Relaxed point defects in BaTi6O13 (P-1)

Each is one defect in a periodic cell, named by the atoms that it adds and removes. Nearby atoms may have rearranged, and its site needn't be the most stable one. Unless it was free, the lattice is the bulk crystal's, which may come from another functional.

Ti in place of one O atom (Ba6O77Ti37, charge +4), loosely relaxed in r2SCAN:
120
Lattice="-4.8654 1.9494 9.3232 -6.4695 4.5915 -9.3516 -11.1086 -6.6417 0" pbc="T T T"
Ba -15.823 -1.608 -8.17
O -11.785 2.006 -8.205
O -13.557 0.21 -8.053
Ti -8.473 2.639 -7.095
Ti -13.151 1.868 -6.809
O -7.788 4.295 -6.004
O -14.758 1.411 -5.87
O -7.246 1.492 -5.854
O -9.941 2.406 -5.773
O -5.124 3.447 -5.818
O -14.101 -1.314 -5.732
O -16.881 -0.422 -5.646
O -9.272 -0.37 -5.62
Ti -17.588 -2.12 -4.706
Ti -12.557 -0.971 -4.688
Ti -15.292 0.019 -4.71
Ti -7.426 0.022 -4.675
Ti -10.235 0.951 -4.654
Ti -10.934 3.78 -4.699
Ti -14.7 -3.008 -4.618
O -15.766 -1.68 -3.758
O -10.961 -0.688 -3.699
O -11.49 2.071 -3.726
O -18.467 -0.79 -3.642
O -4.022 2.143 -3.611
O -13.044 -2.497 -3.48
O -13.582 0.139 -3.519
O -16.357 1.076 -3.546
O -8.765 1.122 -3.508
O -14.139 3.015 -3.544
O -6.679 3.075 -3.51
O -9.444 4.003 -3.469
O -6.145 0.262 -3.356
Ti -11.961 -3.944 -2.601
Ti -8.317 2.773 -2.577
Ti -12.872 1.947 -2.353
Ti -5.47 1.906 -2.263
Ti -20.224 -1.065 -2.233
Ti -5.163 -1.021 -2.184
Ti -12.747 -1.08 -1.937
O -19.564 0.5 -1.409
O -12.086 0.532 -1.356
O -4.559 0.549 -1.352
O -14.58 1.757 -1.39
O -7.879 4.321 -1.369
O -10.795 -4.768 -1.325
O -11.481 -2.237 -1.275
Ba -16.774 -0.571 -1.276
O -7.133 1.81 -1.297
O -12.34 3.293 -1.264
O -16.021 -3.325 -1.195
O -8.513 -3.285 -1.198
Ba -9.221 -0.474 -1.191
O -13.258 -4.072 -1.14
O -17.058 2.437 -1.136
O -9.601 2.458 -1.095
O -10.439 5.21 -1.059
O -6.536 -1.385 -1.028
O -14.157 -1.362 -0.92
Ti -14.552 -3.148 -0.163
Ti -6.993 -3.067 -0.235
Ti -10.858 3.507 -0.214
Ti -15.382 3.001 0.148
Ti -11.599 -3.619 0.223
Ti -7.96 2.977 0.187
O -15.76 1.257 0.901
O -12.047 -5.293 1.022
O -8.378 1.297 1.024
O -12.871 -2.579 1.104
O -13.876 3.205 1.129
O -9.202 4.049 1.06
O -10.082 -3.386 1.186
Ba -13.161 0.444 1.233
Ba -5.718 0.405 1.202
O -6.458 3.198 1.208
O -14.633 -4.423 1.314
O -15.347 -1.896 1.344
O -7.819 -1.888 1.294
O -17.885 -0.698 1.306
O -2.906 -0.584 1.346
O -10.94 2.193 1.312
O -11.655 4.71 1.27
O -10.383 -0.623 1.362
Ti -17.189 0.909 1.907
Ti -9.734 0.946 2.185
Ti -2.307 0.977 2.182
Ti -17.069 -2.079 2.289
Ti -9.563 -2.008 2.298
Ti -14.154 -2.753 2.57
Ti -10.462 3.806 2.555
O -13.081 -4.115 3.436
O -8.771 -0.356 3.353
O -16.33 -0.175 3.431
O -9.387 2.499 3.426
O -15.793 -3.142 3.505
O -13.588 -1.199 3.499
O -6.117 -1.208 3.522
O -10.959 -2.247 3.635
O -11.444 0.644 3.595
O -4.029 0.695 3.583
O -18.449 -2.222 3.656
O -6.738 1.585 3.717
Ti -14.691 -0.133 4.618
Ti -7.435 -0.115 4.623
Ti -7.909 2.717 4.631
Ti -11.709 -3.833 4.654
Ti -11.783 -0.894 4.687
Ti -4.919 2.028 4.67
O -13.059 0.305 5.578
O -5.612 0.33 5.582
O -12.528 -2.476 5.677
O -8.319 1.219 5.718
O -17.344 -3.521 5.79
O -15.192 -1.504 5.83
O -10.392 -0.615 5.885
O -14.7 -4.365 5.951
Ti -9.303 -1.971 6.748
Ti -13.94 -2.7 7.029
O -8.825 -0.312 7.992
Ba -6.623 1.501 8.108

Ti in place of one O atom (Ba6O77Ti37, charge +6), loosely relaxed in r2SCAN:
120
Lattice="-4.8654 1.9494 9.3232 -6.4695 4.5915 -9.3516 -11.1086 -6.6417 0" pbc="T T T"
Ba -15.77 -1.438 -8.145
O -13.569 0.212 -8.024
Ti -8.587 2.646 -7.012
Ti -13.053 1.878 -6.749
O -7.762 4.296 -5.978
O -12.036 0.534 -5.885
O -7.264 1.517 -5.865
O -16.215 -3.134 -5.81
O -14.118 -1.298 -5.72
O -9.958 2.402 -5.718
O -16.832 -0.403 -5.628
O -9.375 -0.379 -5.606
Ti -17.553 -2.063 -4.705
Ti -15.124 -0.024 -4.73
Ti -10.571 0.756 -4.659
Ti -10.885 3.731 -4.698
Ti -14.48 -2.812 -4.616
Ti -7.568 0.07 -4.638
O -15.722 -1.649 -3.747
O -4.047 2.181 -3.651
O -18.454 -0.76 -3.625
O -10.94 -0.756 -3.596
O -16.305 1.109 -3.557
O -11.501 2.155 -3.6
O -8.86 1.118 -3.544
O -14.125 3.035 -3.516
O -6.718 3.098 -3.502
O -9.426 4.012 -3.499
O -13.035 -2.569 -3.4
O -13.633 0.222 -3.38
O -6.236 0.282 -3.369
Ti -8.334 2.711 -2.661
Ti -11.93 -3.949 -2.598
Ti -13.055 1.716 -2.579
Ti -20.131 -1.024 -2.367
Ti -5.42 1.945 -2.342
Ti -5.187 -1.018 -2.217
Ti -12.638 -1.139 -2.131
Ba -9 -0.868 -1.501
O -19.54 0.453 -1.429
O -4.605 0.576 -1.387
O -10.762 -4.781 -1.314
O -11.441 -2.252 -1.295
O -11.955 0.586 -1.262
O -7.247 1.816 -1.292
O -14.457 1.882 -1.302
O -8.042 4.28 -1.329
O -10.598 5.352 -1.251
O -8.438 -3.388 -1.168
O -16.048 -3.331 -1.196
Ba -16.762 -0.525 -1.232
O -13.222 -4.1 -1.093
O -6.515 -1.438 -1.052
O -17.003 2.402 -1.127
O -9.903 2.49 -1.139
O -14.049 -1.399 -1.045
Ti -14.55 -3.104 -0.188
Ti -6.938 -3.132 -0.163
Ti -10.634 4 -0.109
Ti -10.564 1.123 -0.009
Ti -7.897 2.932 0.147
Ti -15.372 3.018 0.141
Ti -11.653 -3.605 0.218
O -8.752 1.381 0.906
O -15.882 1.332 1.01
O -12.018 -5.278 1.058
O -10.085 -3.308 1.131
O -12.874 -2.544 1.096
O -5.343 -2.53 1.099
O -11.252 2.246 1.121
O -13.867 3.255 1.114
O -9.243 4.125 1.058
O -10.425 -0.404 1.231
Ba -5.703 0.395 1.191
O -6.52 3.19 1.221
O -14.598 -4.427 1.313
O -15.348 -1.924 1.275
O -7.818 -1.851 1.271
Ba -13.489 0.32 1.274
O -11.669 4.785 1.252
O -17.878 -0.632 1.355
O -2.934 -0.564 1.397
Ti -9.455 -2.047 2.242
Ti -17.22 0.948 2.168
Ti -2.286 1.005 2.213
Ti -17.042 -1.998 2.291
Ti -14.143 -2.783 2.592
Ti -9.78 0.873 2.602
Ti -10.508 3.966 2.669
O -16.25 -0.363 3.326
O -9.401 2.583 3.345
O -13.041 -4.096 3.445
O -8.319 -3.131 3.423
O -8.761 -0.36 3.372
O -15.793 -3.16 3.482
O -13.609 -1.226 3.518
O -6.117 -1.172 3.54
O -18.441 -2.21 3.639
O -10.948 -2.204 3.585
O -11.45 0.688 3.554
O -4.034 0.696 3.608
O -6.75 1.609 3.717
Ti -11.587 -3.778 4.614
Ti -11.892 -0.917 4.648
Ti -14.914 -0.127 4.591
Ti -4.923 2.023 4.643
Ti -7.88 2.837 4.647
Ti -7.319 -0.012 4.735
O -13.065 0.308 5.515
O -5.639 0.342 5.615
O -12.485 -2.469 5.674
O -8.353 1.266 5.687
O -17.357 -3.514 5.782
O -14.665 -4.348 5.906
O -15.149 -1.542 5.854
O -10.408 -0.611 5.852
Ti -9.379 -1.925 6.716
Ti -13.945 -2.729 7.007
O -8.831 -0.265 7.978
Ba -6.756 1.69 8.168

Ti in place of one O atom (Ba6O77Ti37, charge +3, atomic moments summing to 0.9 μB), loosely relaxed in r2SCAN:
120
Lattice="-4.8654 1.9494 9.3232 -6.4695 4.5915 -9.3516 -11.1086 -6.6417 0" pbc="T T T"
Ba -15.825 -1.608 -8.168
O -13.564 0.213 -8.057
Ti -8.482 2.636 -7.089
Ti -13.149 1.866 -6.805
O -7.788 4.293 -5.998
O -14.758 1.425 -5.869
O -7.249 1.492 -5.854
O -9.944 2.404 -5.77
O -5.124 3.447 -5.816
O -14.137 -1.312 -5.749
O -16.882 -0.424 -5.641
O -9.281 -0.381 -5.628
Ti -17.578 -2.126 -4.714
Ti -12.515 -0.924 -4.727
Ti -15.273 0.014 -4.705
Ti -7.454 0.034 -4.668
Ti -10.314 0.909 -4.689
Ti -10.925 3.77 -4.697
Ti -14.647 -2.956 -4.624
O -15.763 -1.68 -3.747
O -11.499 2.09 -3.715
O -18.465 -0.791 -3.638
O -10.911 -0.742 -3.626
O -4.031 2.152 -3.628
O -13.034 -2.5 -3.465
O -13.604 0.153 -3.525
O -16.363 1.082 -3.547
O -8.793 1.107 -3.505
O -6.689 3.075 -3.511
O -9.444 3.997 -3.465
O -6.155 0.265 -3.362
Ti -11.968 -3.935 -2.601
Ti -8.333 2.724 -2.597
Ti -12.878 1.948 -2.355
Ti -5.46 1.92 -2.283
Ti -20.209 -1.084 -2.227
Ti -5.165 -1.016 -2.189
Ti -12.711 -1.077 -1.98
O -19.558 0.488 -1.405
O -12.079 0.541 -1.364
O -4.56 0.556 -1.363
O -14.587 1.76 -1.39
O -7.874 4.319 -1.358
O -10.792 -4.776 -1.313
O -11.474 -2.247 -1.263
Ba -16.759 -0.567 -1.277
O -7.135 1.81 -1.305
O -12.346 3.295 -1.259
O -16.015 -3.326 -1.195
O -8.512 -3.293 -1.198
Ba -9.216 -0.473 -1.198
O -13.254 -4.087 -1.127
O -17.061 2.442 -1.135
O -9.603 2.46 -1.095
O -10.437 5.205 -1.057
O -6.54 -1.38 -1.031
O -14.126 -1.373 -0.95
Ti -14.539 -3.135 -0.167
Ti -6.997 -3.062 -0.233
Ti -10.863 3.505 -0.209
Ti -15.39 2.997 0.147
Ti -11.594 -3.622 0.225
Ti -7.956 2.99 0.17
O -15.77 1.26 0.908
O -12.043 -5.297 1.032
O -8.381 1.3 1.018
O -12.867 -2.579 1.105
O -5.317 -2.579 1.14
O -13.881 3.206 1.129
O -9.205 4.046 1.063
O -10.081 -3.386 1.193
Ba -13.17 0.437 1.232
Ba -5.721 0.409 1.196
O -6.458 3.198 1.204
O -14.629 -4.425 1.313
O -15.339 -1.894 1.337
O -7.821 -1.884 1.289
O -17.888 -0.709 1.301
O -2.908 -0.584 1.347
O -10.947 2.189 1.308
O -11.659 4.711 1.274
O -10.384 -0.621 1.36
Ti -17.208 0.903 1.913
Ti -9.734 0.953 2.178
Ti -2.312 0.981 2.184
Ti -17.06 -2.08 2.286
Ti -9.556 -2.003 2.298
Ti -14.147 -2.749 2.581
Ti -10.459 3.818 2.564
O -13.077 -4.113 3.437
O -8.771 -0.347 3.35
O -16.32 -0.18 3.433
O -9.385 2.502 3.421
O -15.789 -3.147 3.501
O -13.584 -1.206 3.509
O -6.117 -1.204 3.518
O -10.955 -2.242 3.633
O -11.457 0.65 3.598
O -4.029 0.695 3.584
O -18.438 -2.222 3.653
O -6.739 1.59 3.722
Ti -7.43 -0.101 4.617
Ti -7.917 2.739 4.641
Ti -11.699 -3.838 4.665
Ti -11.788 -0.894 4.674
Ti -14.694 -0.127 4.659
Ti -4.921 2.022 4.676
O -13.057 0.3 5.588
O -5.612 0.332 5.582
O -12.527 -2.48 5.681
O -8.323 1.226 5.718
O -17.346 -3.523 5.794
O -7.675 -1.562 5.808
O -15.189 -1.538 5.837
O -10.398 -0.611 5.883
O -14.698 -4.376 5.956
Ti -9.306 -1.966 6.74
Ti -13.946 -2.718 7.033
O -8.829 -0.304 7.992
Ba -6.619 1.5 8.112

Ti in place of one O atom (Ba6O77Ti37, charge +1, atomic moments summing to 0.9 μB), loosely relaxed in r2SCAN:
120
Lattice="-4.8654 1.9494 9.3232 -6.4695 4.5915 -9.3516 -11.1086 -6.6417 0" pbc="T T T"
Ba -15.835 -1.616 -8.153
O -13.572 0.228 -8.064
Ti -8.493 2.632 -7.08
Ti -13.147 1.865 -6.798
O -7.8 4.288 -5.994
O -7.27 1.488 -5.856
O -14.152 -1.312 -5.82
O -9.954 2.405 -5.769
O -5.131 3.434 -5.821
O -16.889 -0.451 -5.647
O -9.307 -0.39 -5.643
Ti -17.568 -2.099 -4.726
Ti -12.543 -0.945 -4.735
Ti -15.227 0.015 -4.705
Ti -7.468 0.011 -4.661
Ti -10.366 0.876 -4.716
Ti -10.921 3.758 -4.696
Ti -14.619 -2.918 -4.645
O -15.739 -1.667 -3.739
O -11.507 2.104 -3.711
O -18.459 -0.794 -3.613
O -10.92 -0.744 -3.59
O -16.384 1.1 -3.553
O -4.025 2.145 -3.633
O -13.014 -2.503 -3.454
O -13.604 0.165 -3.501
O -8.816 1.105 -3.508
O -6.68 3.073 -3.507
O -9.445 3.988 -3.455
O -6.158 0.265 -3.367
Ti -11.97 -3.925 -2.59
Ti -8.319 2.702 -2.615
Ti -12.876 1.944 -2.351
Ti -5.445 1.928 -2.303
Ti -20.186 -1.091 -2.226
Ti -5.162 -1.017 -2.197
Ti -12.649 -1.065 -2.014
O -19.554 0.482 -1.392
O -12.056 0.564 -1.35
O -4.559 0.553 -1.364
O -14.591 1.761 -1.383
O -10.785 -4.791 -1.295
Ba -16.736 -0.563 -1.286
O -7.129 1.806 -1.301
O -12.347 3.3 -1.251
O -7.863 4.319 -1.348
O -16.003 -3.326 -1.193
O -8.51 -3.294 -1.202
O -11.443 -2.265 -1.244
Ba -9.213 -0.47 -1.198
O -13.247 -4.101 -1.111
O -17.062 2.445 -1.134
O -9.598 2.462 -1.094
O -10.43 5.203 -1.056
O -14.096 -1.381 -0.981
O -6.543 -1.368 -1.036
Ti -14.518 -3.108 -0.177
Ti -7 -3.051 -0.232
Ti -10.858 3.505 -0.208
Ti -11.581 -3.623 0.226
Ti -15.403 2.985 0.151
Ti -7.958 2.99 0.166
O -15.793 1.263 0.93
O -12.042 -5.305 1.038
O -8.384 1.3 1.021
O -12.857 -2.575 1.108
O -5.32 -2.563 1.129
O -13.89 3.202 1.128
O -9.21 4.04 1.064
O -10.076 -3.391 1.207
Ba -13.18 0.42 1.221
Ba -5.713 0.422 1.2
O -6.455 3.194 1.198
O -14.623 -4.422 1.312
O -15.331 -1.89 1.331
O -7.82 -1.875 1.282
O -17.887 -0.715 1.287
O -2.914 -0.581 1.348
O -10.959 2.185 1.303
O -11.67 4.714 1.27
O -10.385 -0.614 1.353
Ti -17.244 0.905 1.946
Ti -9.747 0.96 2.18
Ti -2.317 0.988 2.192
Ti -17.057 -2.08 2.284
Ti -9.557 -1.993 2.305
Ti -14.136 -2.753 2.588
Ti -10.475 3.823 2.577
O -8.772 -0.337 3.348
O -13.066 -4.108 3.435
O -16.336 -0.211 3.42
O -9.386 2.503 3.419
O -15.783 -3.153 3.497
O -8.281 -3.131 3.484
O -13.574 -1.213 3.514
O -6.116 -1.194 3.514
O -18.428 -2.238 3.642
O -10.947 -2.237 3.625
O -11.464 0.649 3.584
O -4.028 0.699 3.588
O -6.737 1.589 3.723
Ti -7.424 -0.089 4.617
Ti -7.92 2.759 4.648
Ti -11.653 -3.842 4.662
Ti -11.826 -0.903 4.675
Ti -14.745 -0.125 4.658
Ti -4.928 2.019 4.687
O -13.065 0.317 5.585
O -5.613 0.332 5.587
O -12.544 -2.489 5.683
O -8.328 1.225 5.717
O -17.346 -3.535 5.803
O -15.189 -1.554 5.84
O -7.678 -1.551 5.814
O -10.414 -0.615 5.887
O -14.695 -4.387 5.963
Ti -9.314 -1.965 6.732
Ti -13.944 -2.726 7.031
O -8.832 -0.3 7.994
Ba -6.622 1.5 8.108

Ti in place of one O atom (Ba6O77Ti37, charge +5, atomic moments summing to 0.6 μB), loosely relaxed in r2SCAN:
120
Lattice="-4.8654 1.9494 9.3232 -6.4695 4.5915 -9.3516 -11.1086 -6.6417 0" pbc="T T T"
Ba -15.852 -1.606 -8.187
O -11.795 1.993 -8.211
O -13.561 0.221 -8.04
Ti -8.488 2.638 -7.09
O -7.791 4.293 -6.005
O -14.754 1.418 -5.886
O -14.061 -1.299 -5.755
O -7.25 1.496 -5.846
O -9.937 2.386 -5.753
O -5.133 3.45 -5.838
O -16.873 -0.418 -5.647
O -9.275 -0.355 -5.595
Ti -17.593 -2.112 -4.716
Ti -15.269 0.03 -4.714
Ti -7.407 0.031 -4.672
Ti -10.93 3.775 -4.717
Ti -14.751 -3.038 -4.649
Ti -12.565 -1.106 -4.634
Ti -10.197 0.953 -4.578
O -15.749 -1.678 -3.781
O -10.964 -0.684 -3.689
O -11.5 2.067 -3.731
O -18.465 -0.789 -3.645
O -16.345 1.078 -3.56
O -4.019 2.141 -3.614
O -14.136 3.01 -3.55
O -13.05 -2.502 -3.465
O -13.561 0.122 -3.526
O -8.743 1.126 -3.478
O -6.666 3.084 -3.511
O -9.445 4.005 -3.47
O -6.131 0.266 -3.354
Ti -11.951 -3.966 -2.578
Ti -8.297 2.812 -2.565
Ti -12.873 1.947 -2.355
Ti -5.47 1.907 -2.253
Ti -20.234 -1.055 -2.237
Ti -5.148 -1.018 -2.189
Ti -12.738 -1.06 -1.907
O -19.565 0.504 -1.414
O -4.55 0.547 -1.352
O -14.583 1.751 -1.392
O -7.881 4.327 -1.371
O -10.791 -4.773 -1.322
O -11.477 -2.236 -1.265
Ba -16.764 -0.58 -1.304
O -12.082 0.547 -1.337
O -7.124 1.816 -1.291
O -12.345 3.297 -1.272
O -16.013 -3.322 -1.196
O -8.517 -3.283 -1.204
Ba -9.211 -0.469 -1.164
O -17.064 2.419 -1.154
O -13.254 -4.066 -1.132
O -9.597 2.461 -1.088
O -10.444 5.214 -1.061
O -6.529 -1.395 -1.04
O -14.154 -1.354 -0.903
Ti -6.979 -3.078 -0.276
Ti -14.551 -3.143 -0.158
Ti -10.865 3.511 -0.224
Ti -15.379 2.989 0.142
Ti -11.605 -3.606 0.233
Ti -7.982 2.965 0.193
O -15.796 1.247 0.901
O -12.049 -5.286 1.023
O -8.383 1.293 1.03
O -12.869 -2.571 1.118
O -13.891 3.194 1.139
O -9.205 4.054 1.058
O -10.076 -3.376 1.182
Ba -5.704 0.422 1.19
O -6.457 3.174 1.204
O -14.631 -4.417 1.319
O -7.829 -1.844 1.269
O -17.878 -0.717 1.268
Ba -13.175 0.452 1.251
O -10.942 2.197 1.318
O -11.67 4.702 1.266
O -15.349 -1.897 1.353
O -10.401 -0.615 1.369
O -2.915 -0.586 1.353
Ti -17.23 0.861 1.882
Ti -9.736 0.947 2.197
Ti -2.308 0.98 2.181
Ti -17.062 -2.128 2.279
Ti -9.599 -2 2.305
Ti -6.736 -2.66 2.474
Ti -10.48 3.789 2.54
Ti -14.15 -2.752 2.58
O -13.082 -4.115 3.442
O -8.773 -0.361 3.351
O -16.321 -0.119 3.418
O -9.389 2.502 3.428
O -15.802 -3.141 3.503
O -13.591 -1.194 3.511
O -6.115 -1.204 3.505
O -10.967 -2.244 3.631
O -11.445 0.647 3.601
O -4.027 0.696 3.581
O -18.442 -2.213 3.651
O -6.739 1.586 3.712
Ti -14.655 -0.122 4.646
Ti -7.43 -0.117 4.62
Ti -7.904 2.711 4.632
Ti -11.701 -3.839 4.652
Ti -11.776 -0.895 4.695
Ti -4.922 2.019 4.673
O -13.05 0.308 5.593
O -5.611 0.326 5.573
O -12.519 -2.473 5.678
O -8.317 1.214 5.716
O -17.346 -3.525 5.792
O -15.201 -1.498 5.83
O -14.7 -4.358 5.948
O -10.384 -0.614 5.88
Ti -9.295 -1.973 6.738
Ti -13.932 -2.699 7.018
O -8.826 -0.323 7.994
Ba -6.628 1.494 8.115

Ti in place of one Ba atom (Ba5O78Ti37, charge +2), loosely relaxed in r2SCAN:
120
Lattice="-4.8654 1.9494 9.3232 -6.4695 4.5915 -9.3516 -11.1086 -6.6417 0" pbc="T T T"
O -13.759 0.081 -8.039
Ti -15.379 -0.136 -7.091
Ti -8.531 2.588 -7.065
Ti -13.01 1.89 -6.785
O -14.81 1.252 -5.959
O -7.78 4.256 -5.993
O -14.247 -1.302 -5.851
O -12.06 0.49 -5.924
O -7.256 1.485 -5.89
O -5.099 3.451 -5.797
O -16.757 -0.454 -5.719
O -9.963 2.386 -5.737
O -9.36 -0.395 -5.625
Ti -17.546 -2.139 -4.758
Ti -14.493 -2.928 -4.701
Ti -7.539 0.062 -4.699
Ti -10.572 0.753 -4.718
Ti -10.835 3.728 -4.685
Ti -15.056 -0.062 -4.353
O -15.689 -1.675 -3.704
O -18.377 -0.785 -3.691
O -11.498 2.124 -3.669
O -4.012 2.179 -3.685
O -10.937 -0.764 -3.618
O -8.849 1.123 -3.574
O -13.057 -2.582 -3.462
O -16.332 1.077 -3.537
O -6.677 3.081 -3.533
O -9.4 4.017 -3.492
O -13.609 0.236 -3.35
O -6.192 0.268 -3.407
Ti -11.976 -3.95 -2.64
Ti -8.345 2.665 -2.638
Ti -12.875 1.893 -2.327
Ti -5.441 1.951 -2.346
Ti -20.182 -1.089 -2.193
Ti -5.198 -0.993 -2.242
Ti -12.624 -1.101 -2.148
O -19.51 0.484 -1.459
O -12.034 0.52 -1.371
O -4.573 0.55 -1.413
O -7.854 4.325 -1.36
O -10.783 -4.811 -1.342
O -11.455 -2.294 -1.314
Ba -9.251 -0.454 -1.253
O -14.636 1.768 -1.322
O -7.129 1.813 -1.344
O -15.972 -3.348 -1.217
O -8.542 -3.276 -1.216
Ba -16.798 -0.526 -1.186
O -9.6 2.457 -1.151
O -12.403 3.274 -1.22
O -13.2 -4.154 -1.1
O -6.59 -1.355 -1.069
O -17.123 2.43 -1.127
O -10.473 5.148 -1.14
O -14.035 -1.415 -1.034
Ti -7.034 -2.997 -0.274
Ti -10.876 3.52 -0.259
Ti -14.478 -3.105 -0.215
Ti -15.427 2.886 0.13
Ti -7.951 3.007 0.134
Ti -11.559 -3.741 0.191
O -12.043 -5.334 1.027
O -15.931 1.251 1.015
O -8.394 1.308 0.994
O -9.234 4.003 1.033
O -12.782 -2.629 1.079
O -5.412 -2.601 1.082
Ba -13.198 0.38 1.178
Ba -5.716 0.46 1.175
O -10.99 2.151 1.247
O -13.978 3.161 1.161
O -6.446 3.195 1.155
O -11.725 4.652 1.227
O -14.585 -4.448 1.298
O -9.985 -3.549 1.288
O -15.272 -1.932 1.283
O -7.844 -1.927 1.304
O -10.401 -0.612 1.32
O -17.811 -0.718 1.354
O -2.926 -0.612 1.36
Ti -9.789 1.066 2.131
Ti -17.219 0.804 2.219
Ti -2.314 0.959 2.188
Ti -16.976 -2.111 2.271
Ti -9.53 -1.797 2.358
Ti -10.462 3.954 2.5
Ti -14.073 -2.785 2.566
O -8.784 -0.361 3.334
O -13.012 -4.139 3.418
O -16.259 -0.38 3.359
O -9.407 2.536 3.375
O -15.735 -3.2 3.467
O -13.584 -1.227 3.493
O -6.13 -1.189 3.493
O -18.413 -2.253 3.615
O -10.928 -2.235 3.612
O -11.494 0.657 3.564
O -4.027 0.676 3.584
O -6.758 1.584 3.702
Ti -11.897 -0.853 4.637
Ti -14.872 -0.133 4.645
Ti -7.959 2.738 4.601
Ti -11.62 -3.807 4.655
Ti -7.377 -0.079 4.665
Ti -4.922 2.002 4.681
O -13.095 0.285 5.558
O -5.639 0.308 5.563
O -12.515 -2.519 5.652
O -8.351 1.215 5.69
O -17.355 -3.548 5.771
O -15.184 -1.588 5.809
O -7.709 -1.574 5.801
O -14.699 -4.404 5.946
O -10.439 -0.619 5.865
Ti -9.349 -1.9 6.735
Ti -13.944 -2.754 7.042
O -8.899 -0.317 7.978
Ba -6.591 1.506 8.149

Ti in place of one Ba atom (Ba5O78Ti37, charge +1, atomic moments summing to 0.9 μB), loosely relaxed in r2SCAN:
120
Lattice="-4.8654 1.9494 9.3232 -6.4695 4.5915 -9.3516 -11.1086 -6.6417 0" pbc="T T T"
O -13.716 0.093 -8.03
Ti -15.408 -0.198 -7.144
Ti -8.528 2.59 -7.057
Ti -13.046 1.869 -6.777
O -14.8 1.303 -5.96
O -7.777 4.259 -5.987
O -12.039 0.491 -5.928
O -7.253 1.482 -5.887
O -14.193 -1.333 -5.827
O -5.099 3.457 -5.807
O -16.795 -0.43 -5.695
O -9.954 2.389 -5.73
O -9.354 -0.395 -5.627
Ti -14.488 -2.901 -4.708
Ti -17.541 -2.129 -4.749
Ti -7.534 0.053 -4.694
Ti -10.568 0.759 -4.725
Ti -10.848 3.728 -4.675
Ti -15.045 -0.034 -4.447
O -15.692 -1.666 -3.737
O -18.389 -0.782 -3.671
O -11.502 2.118 -3.668
O -4.02 2.171 -3.686
O -10.932 -0.761 -3.621
O -8.844 1.122 -3.57
O -13.057 -2.586 -3.465
O -16.333 1.08 -3.531
O -6.675 3.086 -3.53
O -9.407 4.015 -3.48
O -13.618 0.237 -3.362
O -6.187 0.265 -3.404
Ti -11.981 -3.948 -2.635
Ti -8.342 2.664 -2.636
Ti -12.888 1.886 -2.335
Ti -5.432 1.95 -2.348
Ti -20.187 -1.087 -2.18
Ti -12.646 -1.097 -2.163
Ti -5.187 -0.999 -2.239
O -19.523 0.488 -1.436
O -12.043 0.513 -1.377
O -4.568 0.552 -1.411
O -7.851 4.327 -1.353
O -10.786 -4.802 -1.34
O -11.469 -2.29 -1.32
O -14.636 1.77 -1.324
O -7.13 1.813 -1.346
O -15.98 -3.343 -1.219
O -8.534 -3.276 -1.212
Ba -16.776 -0.53 -1.195
Ba -9.255 -0.467 -1.245
O -12.395 3.264 -1.221
O -13.218 -4.158 -1.111
O -6.585 -1.362 -1.071
O -17.115 2.431 -1.124
O -9.6 2.457 -1.147
O -10.476 5.149 -1.128
O -14.049 -1.415 -1.042
Ti -7.025 -3.003 -0.254
Ti -10.879 3.511 -0.251
Ti -14.482 -3.111 -0.213
Ti -15.435 2.906 0.139
Ti -7.945 3.001 0.136
Ti -11.552 -3.723 0.191
O -12.027 -5.333 1.035
O -15.911 1.249 1.009
O -8.391 1.302 0.993
O -9.226 4 1.035
O -12.806 -2.62 1.074
O -5.405 -2.592 1.086
Ba -13.202 0.38 1.174
Ba -5.716 0.441 1.171
O -13.973 3.164 1.165
O -6.443 3.189 1.159
O -11.72 4.65 1.236
O -14.587 -4.456 1.297
O -10.041 -3.47 1.255
O -15.279 -1.937 1.283
O -7.839 -1.911 1.288
O -17.807 -0.721 1.347
O -10.405 -0.61 1.321
O -10.984 2.145 1.251
O -2.921 -0.61 1.363
Ti -9.782 1.034 2.131
Ti -17.219 0.814 2.199
Ti -2.298 0.962 2.184
Ti -16.98 -2.107 2.275
Ti -9.527 -1.839 2.339
Ti -10.456 3.946 2.503
Ti -14.073 -2.783 2.565
O -8.78 -0.355 3.335
O -13.016 -4.134 3.421
O -16.254 -0.38 3.354
O -9.404 2.529 3.375
O -15.738 -3.204 3.47
O -13.586 -1.227 3.493
O -6.131 -1.202 3.497
O -18.412 -2.266 3.616
O -10.93 -2.228 3.619
O -11.499 0.653 3.567
O -4.028 0.672 3.59
O -6.753 1.579 3.707
Ti -11.894 -0.862 4.645
Ti -14.878 -0.134 4.644
Ti -7.396 -0.08 4.65
Ti -7.962 2.75 4.598
Ti -11.61 -3.814 4.658
Ti -4.92 2.001 4.683
O -13.098 0.288 5.561
O -5.639 0.307 5.569
O -12.519 -2.513 5.662
O -8.349 1.216 5.694
O -17.354 -3.551 5.776
O -15.185 -1.586 5.812
O -7.711 -1.57 5.806
O -10.439 -0.621 5.871
O -14.699 -4.406 5.955
Ti -9.351 -1.92 6.736
Ti -13.94 -2.747 7.044
O -8.888 -0.307 7.988
Ba -6.591 1.501 8.155
